Relaxed structures from a DFT study of interstitial H near the interface of nitrided SiO2 on the polar faces of 4H-SiC

They can include metastable forms and reference structures, such as a clean host or a free molecule. Learned potentials proposed many of the starting structures, and made any amorphous part.

A periodic cell (C83H4N13O62Si122, charge -1), relaxed in r2SCAN:
284
Lattice="11.0972 0 0 -0.4268 11.089 0 -0.4669 -0.38 26.8402" pbc="T T T"
C 7.978 0.7 0.542
C 2.022 2.08 0.729
C 3.303 7.293 0.686
C 0.218 7.95 0.701
C 10.121 2.946 0.792
C 6.355 6.508 0.767
N 5.002 1.383 0.932
C 1.212 5.064 0.867
N 8.377 8.788 0.896
N 5.413 9.565 0.878
N 2.451 10.254 0.948
N 10.538 10.976 0.902
N 7.094 3.609 0.981
N 4.195 4.29 0.984
N 9.252 5.829 1.023
Si 1.577 0.335 1.337
Si 9.721 1.139 1.295
Si 6.679 1.901 1.346
Si 5.036 7.853 1.278
Si 2.003 8.556 1.32
Si 10.051 9.294 1.287
Si 7.105 10.012 1.253
Si 4.138 10.76 1.345
Si 3.751 2.594 1.36
Si 0.76 3.337 1.421
Si 8.776 4.138 1.43
Si 5.843 4.778 1.442
Si 2.946 5.523 1.418
Si 8.054 7.08 1.414
Si -0.155 6.255 1.471
C 1.578 0.381 3.244
C 9.682 1.137 3.212
C 6.71 1.859 3.245
C 5 7.773 3.203
C 1.998 8.498 3.228
C 10.129 9.241 3.211
C 7.132 10.031 3.191
C 4.144 10.735 3.246
C 3.714 2.595 3.264
C 0.742 3.339 3.295
C 8.831 4.091 3.304
C 5.857 4.829 3.311
C 2.883 5.567 3.294
C -0.118 6.289 3.326
C 7.984 7.061 3.291
Si 8.841 10.49 3.841
Si 6.277 0.142 3.874
Si 3.287 0.871 3.883
Si 0.3 1.607 3.877
Si 8.407 2.354 3.887
Si 5.426 3.09 3.899
Si 2.452 3.832 3.908
Si 10.547 4.563 3.924
Si 7.558 5.331 3.923
Si 4.584 6.065 3.903
Si 1.594 6.79 3.905
Si 9.694 7.542 3.906
Si 6.702 8.301 3.861
Si 3.714 9.008 3.857
Si 0.726 9.742 3.865
C 6.276 0.14 5.782
C 3.29 0.875 5.785
C 0.301 1.609 5.776
C 8.412 2.353 5.785
C 5.433 3.095 5.792
C 2.447 3.837 5.798
C 10.548 4.572 5.806
C 7.558 5.327 5.807
C 4.58 6.066 5.796
C 1.589 6.794 5.8
C 9.69 7.54 5.797
C 6.696 8.285 5.774
C 3.713 9.006 5.772
C 0.729 9.739 5.771
C 8.838 10.483 5.755
Si 1.582 0.373 6.392
Si 9.691 1.113 6.389
Si 6.707 1.862 6.413
Si 3.727 2.602 6.407
Si 0.736 3.337 6.405
Si 8.833 4.086 6.405
Si 5.852 4.826 6.419
Si 2.876 5.566 6.413
Si -0.127 6.307 6.409
Si 7.98 7.053 6.416
Si 4.995 7.787 6.414
Si 2.009 8.516 6.416
Si 10.12 9.262 6.407
Si 7.13 10.002 6.402
Si 4.141 10.732 6.407
C 1.584 0.369 8.278
C 9.69 1.108 8.274
C 6.706 1.866 8.307
C 3.732 2.607 8.29
C 0.736 3.34 8.29
C 8.827 4.092 8.282
C 5.848 4.825 8.312
C 2.878 5.566 8.296
C -0.132 6.312 8.29
C 7.981 7.048 8.313
C 4.992 7.781 8.311
C 2.006 8.515 8.32
C 10.12 9.264 8.306
C 7.127 9.998 8.301
C 4.139 10.731 8.309
Si -0.117 -0.101 8.932
Si 7.986 0.633 8.932
Si 4.997 1.37 8.937
Si 2.034 2.083 8.887
Si 10.094 2.842 8.867
Si 7.131 3.597 8.935
Si 4.144 4.331 8.948
Si 1.164 5.099 8.892
Si 9.268 5.809 8.933
Si 6.271 6.551 8.944
Si 8.412 8.776 8.938
Si 5.42 9.499 8.944
Si 3.288 7.283 8.956
Si 0.292 8.026 8.95
Si 2.429 10.239 8.951
C 10.086 2.841 10.718
C -0.11 -0.092 10.84
C 7.987 0.638 10.832
C 4.991 1.371 10.835
C 2.044 2.074 10.751
C 7.137 3.603 10.832
C 1.165 5.111 10.756
C 9.272 5.806 10.838
C 6.273 6.55 10.843
C 8.413 8.784 10.834
C 5.412 9.489 10.848
C 4.146 4.334 10.86
C 3.278 7.276 10.867
C 0.278 8.023 10.862
C 2.422 10.234 10.866
Si 0.732 3.339 11.157
Si 9.708 1.149 11.439
Si 6.698 1.878 11.443
Si 8.865 4.069 11.441
Si 7.988 7.052 11.441
Si 1.588 0.4 11.503
Si 3.703 2.605 11.466
Si 5.864 4.827 11.484
Si 2.844 5.546 11.498
Si -0.12 6.282 11.494
Si 4.984 7.757 11.499
Si 1.983 8.501 11.492
Si 10.116 9.286 11.478
Si 7.118 10.004 11.457
Si 4.138 10.731 11.464
C 0.734 3.334 12.882
C 9.724 1.176 13.338
C 6.682 1.889 13.312
C 7.996 7.062 13.306
C 7.107 10.014 13.344
C 3.687 2.617 13.376
C 8.901 4.055 13.361
C 5.904 4.837 13.4
C 2.824 5.51 13.44
C 4.965 7.729 13.424
C 1.964 8.493 13.378
C 10.107 9.318 13.387
C 4.134 10.718 13.355
C 1.589 0.422 13.495
C -0.127 6.259 13.451
Si 0.357 1.844 13.906
Si 8.404 2.364 13.93
Si 2.212 3.741 13.9
Si -0.374 4.389 13.91
Si 7.664 5.335 13.933
Si 3.679 8.991 13.939
Si 8.8 10.56 13.95
Si 6.252 0.166 13.95
Si 3.331 0.893 14.011
Si 5.422 3.133 13.998
Si 9.674 7.587 13.963
Si 6.697 8.27 13.979
Si 4.553 5.968 14.069
Si 1.567 6.743 14.101
Si 0.71 9.752 14.076
C 0.733 3.303 15.204
O 7.965 5.453 15.547
H 6.712 8.264 15.459
O 3.634 0.975 15.634
O 8.385 2.199 15.569
O 3.477 8.963 15.561
O 8.546 10.749 15.583
N 6.295 0.415 15.692
O 4.562 5.686 15.709
N 9.5 7.779 15.67
N 5.376 3.109 15.758
N 0.718 9.445 15.821
N 1.636 6.819 15.88
Si 7.915 0.763 16.202
Si 5.052 1.469 16.302
H 0.717 3.277 16.293
Si 2.121 8.47 16.311
Si 8.995 6.325 16.444
Si 5.027 4.502 16.749
O 10.372 5.457 16.716
Si 10.456 8.789 16.704
Si 0.619 6.279 17.205
O 6.15 5.174 17.716
O 0.02 7.705 17.73
O 7.895 0.89 17.776
O 3.938 3.943 17.85
O 8.232 6.781 17.762
O 2.559 8.497 17.837
O 9.698 9.683 17.815
O 4.898 1.517 17.913
Si 6.887 6.355 18.542
O 1.183 5.688 18.624
O 0.287 0.633 18.698
O 5.955 7.671 18.694
Si 3.987 2.588 18.764
O 2.484 2.026 18.908
Si 10.003 10.492 19.185
Si 7.611 0.396 19.286
O 6.039 10.331 19.312
Si 2.451 8.912 19.388
O 2.088 10.486 19.413
Si 1.678 0.787 19.529
Si 5.53 8.837 19.747
O 9.014 -0.188 19.782
O 7.455 5.818 19.947
O 3.941 8.79 19.98
O 7.374 1.738 20.143
O 10.168 6.178 20.123
Si 0.705 6.395 20.058
O 1.419 7.871 20.092
O 4.603 2.759 20.232
O -0.369 9.843 20.502
Si 8.819 5.515 20.774
O 8.89 3.886 20.904
O 1.266 0.982 21.085
O 6.204 8.437 21.146
Si 7.887 2.688 21.369
O 1.24 5.705 21.424
Si 5.082 2.556 21.77
Si 0.231 10.707 21.79
O 6.506 3.33 21.934
O 7.575 10.389 22.147
O 5.346 1.026 22.208
O 8.615 6.178 22.221
O 8.648 1.798 22.488
Si 6.55 9.202 22.518
O 1.4 10.008 22.604
O 3.932 3.13 22.728
O 10.519 -0.014 22.759
Si 8.966 0.281 22.987
Si 1.354 5.856 23.035
O 5.257 9.788 23.254
Si 7.766 6.622 23.503
O 2.384 7.015 23.469
O 7.27 8.138 23.456
Si 5.096 0.173 23.592
O 1.904 4.462 23.606
O 6.525 5.6 23.706
O -0.064 6.13 23.747
O 3.556 0.16 23.914
Si 3.214 3.66 24.061
Si 1.822 10.101 24.261
O 8.588 -0.009 24.555
O 4.694 7.197 24.649
H 0.741 9.094 24.596
O 6.071 0.817 24.792
O 4.32 4.57 24.815
Si 5.394 5.764 24.838
O 8.69 6.629 24.809
Si 3.128 7.561 24.8
O 3.001 9.123 24.984
O 2.645 2.58 25.109
Si 10.149 6.063 25.095
O 1.497 0.157 25.215
O -0.05 2.205 25.21
O 8.247 2.345 25.343
O 9.92 4.482 25.45
Si 7.549 0.846 25.477
Si 1.429 1.666 25.677
Si 9.712 2.913 25.802
O 2.604 6.699 26.106
O 6.202 5.822 26.237
O -0.249 7.093 26.16
H 0.782 4.687 26.616

A periodic cell (C83H4N13O62Si122, charge -1), relaxed in r2SCAN:
284
Lattice="11.0972 0 0 -0.4268 11.089 0 -0.4669 -0.38 26.8402" pbc="T T T"
Si 7.08 9.922 0.406
C 7.989 0.748 0.456
C 2.026 2.049 0.723
C 3.288 7.277 0.722
C 0.214 7.947 0.718
C 10.127 2.933 0.795
C 6.34 6.515 0.774
N 5.352 9.544 0.828
N 5.004 1.361 0.929
C 1.216 5.048 0.881
N 8.406 8.748 0.853
N 10.535 10.957 0.904
N 7.094 3.597 0.98
N 4.194 4.273 0.983
N 9.25 5.813 1.02
N 2.44 10.239 0.955
Si 9.706 1.114 1.301
Si 5.027 7.857 1.309
Si 10.03 9.278 1.323
Si 1.567 0.309 1.372
Si 6.688 1.872 1.353
Si 3.762 2.573 1.374
Si 0.759 3.321 1.436
Si 8.774 4.127 1.443
Si 5.846 4.768 1.448
Si 2.945 5.505 1.442
Si 8.051 7.083 1.417
Si 1.993 8.542 1.355
Si 4.147 10.737 1.378
Si -0.161 6.242 1.483
C 9.673 1.118 3.213
C 6.711 1.836 3.246
C 4.995 7.766 3.219
C 10.118 9.23 3.23
C 1.574 0.368 3.262
C 3.713 2.578 3.27
C 0.743 3.32 3.303
C 8.83 4.075 3.311
C 5.856 4.817 3.314
C 2.883 5.552 3.309
C -0.12 6.277 3.334
C 7.98 7.049 3.292
C 1.992 8.487 3.25
C 7.125 10 3.323
C 4.144 10.72 3.263
Si 6.309 0.094 3.88
Si 3.29 0.852 3.898
Si 0.286 1.587 3.887
Si 8.403 2.333 3.892
Si 5.433 3.07 3.902
Si 2.453 3.816 3.92
Si 10.544 4.55 3.93
Si 7.559 5.324 3.927
Si 4.587 6.058 3.914
Si 1.591 6.777 3.919
Si 9.683 7.533 3.917
Si 6.711 8.324 3.874
Si 3.716 8.997 3.877
Si 0.712 9.727 3.883
Si 8.789 10.463 3.851
C 6.262 0.139 5.809
C 3.288 0.863 5.798
C 0.298 1.598 5.786
C 8.411 2.337 5.795
C 5.432 3.084 5.797
C 2.447 3.824 5.808
C 10.549 4.559 5.814
C 7.559 5.312 5.814
C 4.579 6.052 5.806
C 1.588 6.781 5.812
C 9.687 7.528 5.809
C 6.693 8.252 5.805
C 3.715 8.994 5.791
C 0.73 9.726 5.787
C 8.855 10.475 5.784
Si 1.58 0.361 6.401
Si 9.691 1.095 6.403
Si 6.703 1.845 6.423
Si 3.729 2.589 6.413
Si 0.735 3.324 6.412
Si 8.832 4.069 6.41
Si 5.853 4.813 6.423
Si 2.877 5.553 6.42
Si -0.13 6.296 6.417
Si 7.975 7.039 6.43
Si 5.001 7.772 6.429
Si 2.012 8.505 6.427
Si 10.117 9.254 6.421
Si 7.129 9.988 6.392
Si 4.145 10.724 6.421
C 1.585 0.358 8.29
C 9.692 1.101 8.291
C 6.708 1.858 8.322
C 3.735 2.595 8.3
C 0.738 3.329 8.301
C 8.83 4.081 8.291
C 5.85 4.814 8.32
C 2.879 5.554 8.306
C -0.13 6.3 8.3
C 7.986 7.035 8.33
C 4.991 7.769 8.329
C 2.007 8.503 8.334
C 10.123 9.25 8.323
C 7.128 9.987 8.31
C 4.137 10.719 8.327
Si -0.116 -0.112 8.941
Si 7.987 0.62 8.938
Si 5 1.359 8.945
Si 2.036 2.072 8.894
Si 10.095 2.831 8.876
Si 7.134 3.586 8.942
Si 1.166 5.087 8.897
Si 9.27 5.798 8.941
Si 8.412 8.767 8.945
Si 4.147 4.32 8.952
Si 6.274 6.541 8.951
Si 3.289 7.273 8.965
Si 0.293 8.014 8.96
Si 5.424 9.489 8.951
Si 2.431 10.228 8.962
C 10.09 2.833 10.731
C 7.991 0.629 10.844
C 4.995 1.362 10.847
C 2.047 2.064 10.761
C 7.141 3.594 10.843
C 1.168 5.101 10.765
C 9.275 5.796 10.849
C 8.417 8.775 10.848
C -0.106 -0.101 10.853
C 4.15 4.324 10.868
C 6.278 6.541 10.853
C 3.281 7.266 10.878
C 0.283 8.012 10.876
C 5.416 9.481 10.86
C 2.425 10.224 10.881
Si 0.735 3.33 11.165
Si 9.712 1.14 11.445
Si 6.703 1.869 11.449
Si 8.869 4.061 11.447
Si 7.993 7.044 11.447
Si 1.592 0.39 11.511
Si 3.708 2.596 11.472
Si 5.869 4.819 11.487
Si 2.848 5.536 11.499
Si -0.118 6.271 11.498
Si 4.989 7.749 11.501
Si 1.987 8.491 11.5
Si 10.121 9.276 11.485
Si 7.122 9.996 11.464
Si 4.143 10.722 11.472
C 0.739 3.326 12.892
C 9.73 1.169 13.348
C 6.688 1.882 13.323
C 8.003 7.056 13.318
C 3.693 2.609 13.387
C 8.905 4.05 13.372
C 5.908 4.832 13.406
C 2.829 5.501 13.444
C 4.973 7.723 13.428
C 1.972 8.483 13.39
C 10.118 9.311 13.402
C 7.114 10.007 13.357
C 4.14 10.711 13.369
C 1.596 0.415 13.512
C -0.125 6.25 13.46
Si 0.362 1.836 13.915
Si 8.411 2.358 13.934
Si 2.217 3.734 13.906
Si -0.371 4.38 13.915
Si 7.666 5.33 13.938
Si 3.689 8.982 13.943
Si 6.259 0.159 13.958
Si 3.339 0.887 14.023
Si 5.428 3.128 13.999
Si 9.681 7.582 13.97
Si 6.703 8.262 13.985
Si 8.809 10.552 13.956
Si 4.557 5.965 14.063
Si 1.57 6.729 14.097
Si 0.723 9.743 14.085
C 0.738 3.299 15.214
H 6.714 8.255 15.467
O 8.396 2.196 15.576
O 7.954 5.454 15.558
O 3.495 8.941 15.571
O 8.562 10.739 15.595
N 6.307 0.412 15.707
O 3.646 0.973 15.652
O 4.563 5.694 15.709
N 9.512 7.779 15.686
N 5.386 3.111 15.764
N 0.745 9.431 15.839
N 1.634 6.794 15.88
Si 7.931 0.758 16.199
Si 5.067 1.473 16.306
H 0.722 3.275 16.303
Si 2.141 8.435 16.307
Si 8.988 6.327 16.447
Si 5.02 4.506 16.738
O 10.356 5.451 16.732
Si -0.616 8.782 16.714
Si 0.613 6.262 17.198
O 6.124 5.18 17.734
O 0.035 7.693 17.744
O 7.935 0.88 17.777
O 3.91 3.948 17.827
O 8.219 6.788 17.764
O 2.607 8.406 17.835
O 9.763 9.698 17.842
O 4.918 1.536 17.925
Si 6.868 6.37 18.534
O 1.164 5.666 18.628
O 5.941 7.693 18.689
O 0.271 0.672 18.829
Si 3.993 2.609 18.75
O 2.511 2 18.941
Si 10.008 10.486 19.227
Si 7.62 0.398 19.275
O 2.066 10.43 19.339
O 6.023 10.358 19.309
Si 2.47 8.864 19.362
Si 1.723 0.752 19.552
Si 5.533 8.859 19.743
O 8.998 -0.231 19.798
O 7.427 5.857 19.953
Si 0.683 6.392 20.041
O 3.945 8.804 20.009
O 7.393 1.752 20.121
O 10.14 6.24 20.121
O 1.433 7.854 20.105
O 4.601 2.846 20.217
O -0.37 9.83 20.562
O 8.912 3.911 20.817
Si 8.802 5.541 20.752
O 6.242 8.48 21.135
O 1.445 0.877 21.156
Si 7.908 2.732 21.316
O 1.19 5.671 21.404
Si 5.114 2.635 21.734
Si 0.229 10.696 21.826
O 6.538 3.4 21.889
O 5.415 1.082 22.108
O 8.584 6.118 22.233
O 7.621 10.446 22.162
O 8.665 1.867 22.454
Si 6.628 9.228 22.502
O 10.547 0.09 22.756
O 3.981 3.132 22.756
O 1.279 9.924 22.789
Si 8.99 0.371 22.985
Si 1.298 5.803 23.012
O 5.331 9.839 23.238
O 7.362 8.167 23.424
Si 5.291 0.269 23.508
Si 7.74 6.612 23.502
O 2.358 6.936 23.453
O 1.832 4.388 23.554
O 6.404 5.714 23.673
O -0.093 6.165 23.737
O 3.734 0.241 23.862
Si 3.184 3.674 24.049
Si 2.05 10.374 24.156
O 8.651 0.103 24.551
O 6.163 0.956 24.704
O 4.599 7.33 24.677
O 4.204 4.692 24.779
Si 5.302 5.875 24.838
O 8.645 6.547 24.815
Si 3.003 7.537 24.805
O 2.584 9.074 24.923
O 1.51 0.147 25.109
O 2.652 2.543 25.072
Si 10.142 6.082 25.111
O -0.042 2.181 25.208
O 8.286 2.471 25.293
Si 7.615 0.973 25.472
O 10.029 4.501 25.47
Si 1.427 1.661 25.692
Si 9.753 2.947 25.826
H 6.564 9.321 25.784
O 2.545 6.714 26.13
O -0.278 7.17 26.134
O 6.128 5.879 26.215
H 0.796 4.681 26.632

A periodic cell (C83H4N13O62Si122, charge +1), relaxed in r2SCAN:
284
Lattice="11.0972 0 0 -0.4268 11.089 0 -0.4669 -0.38 26.8402" pbc="T T T"
C 7.973 0.691 0.552
C 2.019 2.063 0.705
C 6.333 6.519 0.742
C 3.276 7.29 0.689
C 0.2 7.95 0.684
C 10.114 2.939 0.779
C 1.201 5.06 0.848
N 4.997 1.38 0.912
N 7.087 3.604 0.947
N 8.365 8.792 0.87
N 5.396 9.566 0.859
N 2.441 10.252 0.93
N 10.53 10.971 0.878
N 4.183 4.287 0.958
N 9.242 5.827 0.994
Si 9.73 1.137 1.316
Si 5.016 7.851 1.28
Si 1.986 8.552 1.331
Si 10.039 9.287 1.303
Si 7.085 9.992 1.273
Si 1.572 0.326 1.356
Si 6.658 1.911 1.364
Si 3.748 2.594 1.361
Si 0.755 3.336 1.418
Si 8.768 4.141 1.428
Si 5.831 4.78 1.423
Si 2.932 5.517 1.42
Si 8.039 7.075 1.4
Si 4.128 10.758 1.361
Si -0.167 6.253 1.465
C 1.568 0.38 3.24
C 9.674 1.135 3.206
C 6.702 1.858 3.239
C 4.985 7.774 3.191
C 1.984 8.5 3.223
C 10.117 9.242 3.205
C 7.12 10.03 3.184
C 4.133 10.735 3.242
C 3.704 2.594 3.25
C 0.735 3.336 3.28
C 8.822 4.09 3.288
C 5.849 4.83 3.287
C 2.872 5.565 3.284
C -0.128 6.29 3.31
C 7.972 7.06 3.269
Si 8.829 10.488 3.847
Si 6.265 0.141 3.879
Si 3.278 0.872 3.888
Si 0.293 1.608 3.882
Si 8.399 2.357 3.888
Si 5.416 3.094 3.896
Si 2.444 3.832 3.908
Si 10.539 4.564 3.919
Si 7.548 5.331 3.916
Si 4.574 6.063 3.899
Si 1.583 6.789 3.905
Si 9.682 7.54 3.904
Si 6.689 8.296 3.861
Si 3.701 9.007 3.862
Si 0.715 9.741 3.872
C 8.828 10.483 5.747
C 6.268 0.14 5.775
C 3.282 0.876 5.779
C 0.292 1.61 5.769
C 8.404 2.354 5.776
C 5.424 3.097 5.78
C 2.439 3.837 5.788
C 10.541 4.572 5.794
C 7.55 5.327 5.793
C 4.572 6.065 5.784
C 1.58 6.793 5.791
C 9.68 7.54 5.786
C 6.687 8.285 5.764
C 3.704 9.007 5.766
C 0.719 9.739 5.765
Si 1.574 0.373 6.394
Si 9.682 1.113 6.39
Si 6.699 1.863 6.412
Si 3.719 2.603 6.407
Si 0.728 3.338 6.404
Si 8.826 4.088 6.403
Si 5.844 4.827 6.417
Si 2.868 5.566 6.41
Si -0.135 6.307 6.407
Si 7.971 7.052 6.414
Si 4.986 7.786 6.413
Si 2 8.516 6.418
Si 10.11 9.261 6.407
Si 7.12 10.001 6.402
Si 4.133 10.732 6.409
C 1.577 0.37 8.273
C 9.683 1.109 8.267
C 6.699 1.867 8.299
C 3.726 2.608 8.283
C 0.73 3.341 8.282
C 8.821 4.093 8.273
C 5.841 4.826 8.303
C 2.871 5.567 8.288
C -0.139 6.313 8.281
C 7.974 7.049 8.305
C 4.986 7.782 8.303
C 1.999 8.516 8.314
C 10.112 9.265 8.299
C 7.12 9.999 8.294
C 4.133 10.732 8.303
Si -0.123 -0.1 8.93
Si 7.98 0.634 8.93
Si 4.99 1.371 8.935
Si 2.028 2.084 8.884
Si 10.087 2.843 8.863
Si 7.125 3.598 8.932
Si 4.138 4.332 8.944
Si 1.157 5.1 8.887
Si 9.261 5.81 8.929
Si 6.265 6.552 8.94
Si 0.286 8.027 8.947
Si 8.405 8.777 8.936
Si 5.413 9.5 8.942
Si 3.281 7.284 8.953
Si 2.423 10.241 8.95
C 2.039 2.075 10.745
C 10.081 2.842 10.712
C 1.16 5.113 10.748
C -0.115 -0.09 10.835
C 7.983 0.64 10.827
C 4.987 1.373 10.83
C 7.132 3.603 10.826
C 9.266 5.808 10.831
C 6.269 6.552 10.836
C 8.408 8.785 10.83
C 5.408 9.491 10.842
C 4.141 4.335 10.853
C 3.273 7.278 10.86
C 0.274 8.024 10.857
C 2.418 10.236 10.862
Si 0.727 3.341 11.152
Si 9.704 1.151 11.435
Si 6.694 1.879 11.44
Si 8.86 4.071 11.436
Si 7.984 7.054 11.436
Si 1.584 0.402 11.5
Si 3.699 2.607 11.461
Si 5.859 4.829 11.476
Si 2.839 5.548 11.489
Si -0.126 6.283 11.487
Si 4.98 7.759 11.492
Si 1.979 8.503 11.488
Si 10.112 9.287 11.474
Si 7.114 10.006 11.454
Si 4.135 10.734 11.461
C 0.73 3.336 12.877
C 9.721 1.178 13.335
C 6.68 1.891 13.311
C 7.993 7.065 13.302
C 7.106 10.016 13.343
C 3.684 2.619 13.372
C 8.897 4.058 13.356
C 5.899 4.84 13.393
C 2.821 5.512 13.431
C -0.131 6.261 13.445
C 4.963 7.732 13.416
C 1.962 8.496 13.375
C 10.107 9.32 13.385
C 4.133 10.722 13.354
C 1.587 0.425 13.494
Si 6.252 0.167 13.948
Si 0.354 1.847 13.901
Si 8.403 2.367 13.926
Si 2.208 3.744 13.893
Si -0.378 4.39 13.902
Si 7.658 5.337 13.924
Si 3.679 8.994 13.931
Si 8.8 10.561 13.945
Si 3.329 0.896 14.009
Si 5.418 3.135 13.987
Si 9.672 7.591 13.955
Si 6.694 8.271 13.973
Si 4.548 5.974 14.053
Si 1.564 6.744 14.085
Si 0.71 9.756 14.071
C 0.73 3.308 15.199
O 7.953 5.455 15.542
H 6.707 8.263 15.455
O 3.635 0.977 15.638
O 8.387 2.201 15.569
O 3.481 8.965 15.557
O 8.555 10.745 15.585
N 6.301 0.416 15.698
O 4.553 5.696 15.699
N 9.503 7.781 15.671
N 5.373 3.112 15.752
N 0.722 9.45 15.827
N 1.635 6.82 15.87
Si 7.924 0.763 16.191
Si 5.056 1.474 16.293
H 0.714 3.283 16.288
Si 2.126 8.466 16.295
Si 8.996 6.32 16.426
Si 5.01 4.506 16.724
O 10.37 5.454 16.705
Si -0.635 8.786 16.7
Si 0.616 6.277 17.179
O 6.125 5.171 17.715
O 0.029 7.705 17.734
O 7.932 0.875 17.778
O 3.912 3.948 17.828
O 8.247 6.76 17.762
O 2.583 8.476 17.827
O 9.717 9.684 17.836
O 4.908 1.528 17.916
Si 6.885 6.349 18.507
O 1.167 5.678 18.61
Si 4.001 2.61 18.746
O 5.983 7.692 18.657
O 0.322 0.622 18.793
O 2.523 2.01 18.992
Si 10.018 10.476 19.202
Si 7.646 0.417 19.282
Si 2.491 8.869 19.371
O 6.075 10.349 19.366
O 2.119 10.442 19.454
Si 1.737 0.75 19.573
Si 5.562 8.834 19.717
O 9.045 -0.162 19.831
O 7.428 5.825 19.935
Si 0.693 6.397 20.021
O 3.98 8.775 19.99
O 7.424 1.774 20.145
O 10.147 6.257 20.118
O 1.459 7.849 20.109
O 4.644 2.837 20.208
O -0.379 9.792 20.543
Si 8.804 5.585 20.751
O 8.925 3.955 20.92
O 6.258 8.402 21.122
O 1.369 0.882 21.17
Si 7.904 2.77 21.334
O 1.183 5.658 21.387
Si 5.115 2.635 21.73
Si 0.217 10.654 21.797
O 6.535 3.402 21.933
O 5.433 1.085 22.134
O 7.506 10.469 22.148
O 8.564 6.26 22.197
O 8.652 1.872 22.5
Si 6.552 9.199 22.465
O 3.967 3.113 22.743
O 10.497 -0.015 22.754
O 1.253 9.907 22.788
Si 8.968 0.355 22.851
Si 1.281 5.786 22.989
O 5.24 9.788 23.183
O 2.32 6.939 23.44
Si 5.246 0.226 23.484
Si 7.735 6.687 23.489
O 7.366 8.275 23.489
O 1.829 4.384 23.551
O 6.395 5.798 23.638
O -0.117 6.11 23.728
O 3.701 0.242 23.858
Si 3.185 3.676 24.031
Si 2.02 10.366 24.151
O 8.636 -0.089 24.559
O 6.168 0.792 24.728
O 4.22 4.696 24.744
O 4.571 7.347 24.679
H 8.23 10.027 24.664
Si 5.292 5.898 24.812
O 8.639 6.598 24.803
Si 2.971 7.535 24.785
O 2.558 9.073 24.927
O 1.485 0.148 25.101
O 2.662 2.545 25.066
Si 10.111 6.05 25.091
O -0.04 2.18 25.186
O 8.324 2.248 25.27
O 9.901 4.463 25.427
Si 7.535 0.863 25.584
Si 1.434 1.667 25.676
Si 9.741 2.902 25.809
O 2.52 6.704 26.109
O -0.295 7.142 26.111
O 6.13 5.891 26.186
H 0.783 4.691 26.597
